Relaxed structures from a DFT study of the aqueous cleavage of the Ga-O bond of Ga(OH)F(H2O)-OGa(OH)2(H2O) (a cluster model of Ga2O3) by H3PO4; 3 further explicit waters

They can include metastable forms and fragments. Learned potentials proposed many of the starting structures.

The reactants' complex (1 F, 2 Ga, 16 H, 13 O and 1 P atoms, singlet), relaxed in B3LYP-D4 in a continuum of water:
33
pbc="F F F"
O -2.26 -1.403 -1.447
Ga -1.69 -0.384 -0.003
O -3.02 0.402 0.999
O -0.647 -1.419 1.119
O -0.537 1.024 -0.647
Ga 0.942 0.918 -1.815
O 0.413 0.041 -3.35
O 2.243 0.046 -0.806
F 1.459 2.621 -2.171
O 2.518 1.029 1.56
P 1.322 1.222 2.556
O 0.273 2.082 1.729
O 0.651 -0.158 2.855
O 1.783 1.872 3.806
O -2.089 2.25 2.658
O 1.313 -2.479 -0.585
O -0.256 -2.296 -2.654
H -2.843 -0.921 -2.055
H -3.739 0.752 0.452
H 1.796 -1.611 -0.638
H 0.018 -1.926 0.606
H 1.035 0.16 -4.085
H 3.122 0.084 -1.215
H 0.12 -0.657 2.097
H 2.354 0.62 0.639
H -0.655 2.184 2.173
H -0.252 1.532 0.156
H -2.168 1.923 3.568
H -2.511 1.549 2.079
H 1.979 -3.169 -0.451
H 0.08 -1.402 -3.055
H -1.144 -1.995 -2.179
H 0.388 -2.492 -1.895

The products' complex (1 F, 2 Ga, 16 H, 13 O and 1 P atoms, singlet), relaxed in B3LYP-D4 in a continuum of water:
33
pbc="F F F"
O 1.017 -0.29 -1.723
Ga 1.999 1.13 -0.835
O 2.831 0.297 0.595
O 3.013 1.992 -2.086
O 0.717 2.285 -0.135
Ga -1.928 0.001 1.29
O -1.603 1.219 -0.146
O -0.607 0.094 2.557
F -3.56 0.473 1.915
O -1.506 -4.089 0.073
P -1.329 -2.567 -0.412
O -1.93 -2.381 -1.778
O 0.172 -2.315 -0.324
O -2.094 -1.726 0.662
O -1.499 0.119 -2.52
O 1.297 -1.351 1.762
O 0.619 2.524 2.581
H -1.764 -0.836 -2.374
H 3.689 -0.089 0.361
H -0.231 1.007 2.651
H 0.533 -0.752 2.156
H -0.683 1.68 -0.124
H 3.667 1.404 -2.493
H 0.746 -1.091 -1.16
H -2.415 -4.425 -0.009
H 0.172 -0.011 -2.173
H 0.056 3.282 2.796
H -1.922 0.43 -3.334
H -1.683 0.832 -1.072
H 0.853 -1.827 0.972
H 1.971 -0.696 1.323
H 0.7 3.141 -0.591
H 0.703 2.534 1.595

An intermediate (1 F, 2 Ga, 16 H, 13 O and 1 P atoms, singlet), relaxed in B3LYP-D4 in a continuum of water:
33
pbc="F F F"
O 0.191 4.444 0.519
Ga -0.445 2.776 0.114
O -0.909 1.676 1.562
O -1.914 2.676 -1.026
O 1.035 1.806 -0.571
Ga 1.317 -0.083 -1.046
O 1.656 -1.994 -1.708
O 1.866 -0.618 0.717
F 2.661 0.422 -2.175
O -2.874 0.312 -1.248
P -1.804 -0.764 -0.831
O -1.623 -0.67 0.743
O -0.481 -0.331 -1.494
O -2.265 -2.136 -1.186
O -0.132 -3.769 -0.907
O 1.445 1.025 2.682
O 0.355 -2.566 1.555
H -0.503 5.117 0.453
H -1.597 2.062 2.126
H -2.524 1.281 -1.196
H -1.765 3.109 -1.881
H 2.549 -2.336 -1.538
H 1.764 0.075 1.454
H 1.367 -1.44 1.047
H 1.795 2.36 -0.809
H -1.353 0.25 1.1
H 1.01 -2.706 -1.418
H -0.995 -3.304 -1.073
H -0.193 -4.644 -1.317
H 2.005 1.817 2.683
H 0.548 1.337 2.388
H 0.256 -3.182 0.796
H -0.443 -2.002 1.487

An intermediate (1 F, 2 Ga, 16 H, 13 O and 1 P atoms, singlet), relaxed in B3LYP-D4 in a continuum of water:
33
pbc="F F F"
O -2.39 -1.787 -1.14
Ga -1.786 -0.761 0.255
O -2.858 -0.029 1.548
O -0.379 -1.638 1.172
O -0.957 0.656 -0.727
Ga 0.867 1.212 -0.786
O 0.925 0.578 -2.754
O 2.368 0.181 -0.403
F 1.044 2.952 -1.261
O 2.889 0.946 2.001
P 1.414 1.1 2.564
O 0.631 1.65 1.224
O 0.816 -0.247 2.899
O 1.375 2.143 3.624
O -1.718 2.395 1.821
O 1.421 -2.378 -0.531
O -0.197 -1.835 -2.75
H -2.765 -2.638 -0.866
H -3.789 0.007 1.279
H 1.892 -1.509 -0.497
H 0.328 -2.001 0.532
H 0.477 1.167 -3.384
H 3.034 0.262 -1.104
H 0.115 -1.068 1.885
H 2.881 0.569 1.063
H -0.332 1.984 1.45
H -1.372 0.736 -1.603
H -1.735 2.693 2.744
H -2.238 1.545 1.799
H 0.924 -2.335 -1.379
H 0.488 -0.322 -2.846
H -0.307 -2.346 -3.565
H -1.064 -1.881 -2.264

A reactant or product on its own (1 F, 1 Ga, 5 H, 6 O and 1 P atoms, singlet), relaxed in B3LYP-D4 in a continuum of water:
14
pbc="F F F"
O 0.97 -0.95 1.389
P 0.376 -1.503 0.138
O -0.53 -2.785 0.357
O 1.531 -2.07 -0.776
O -0.457 -0.48 -0.659
Ga -0.726 1.348 -0.373
O -0.06 2.351 -1.719
O 0.274 1.54 1.302
F -2.439 1.594 0.123
H -1.369 -2.626 0.826
H 1.254 -2.452 -1.628
H -0.495 3.216 -1.781
H 1.001 2.188 1.285
H 0.67 0.63 1.515
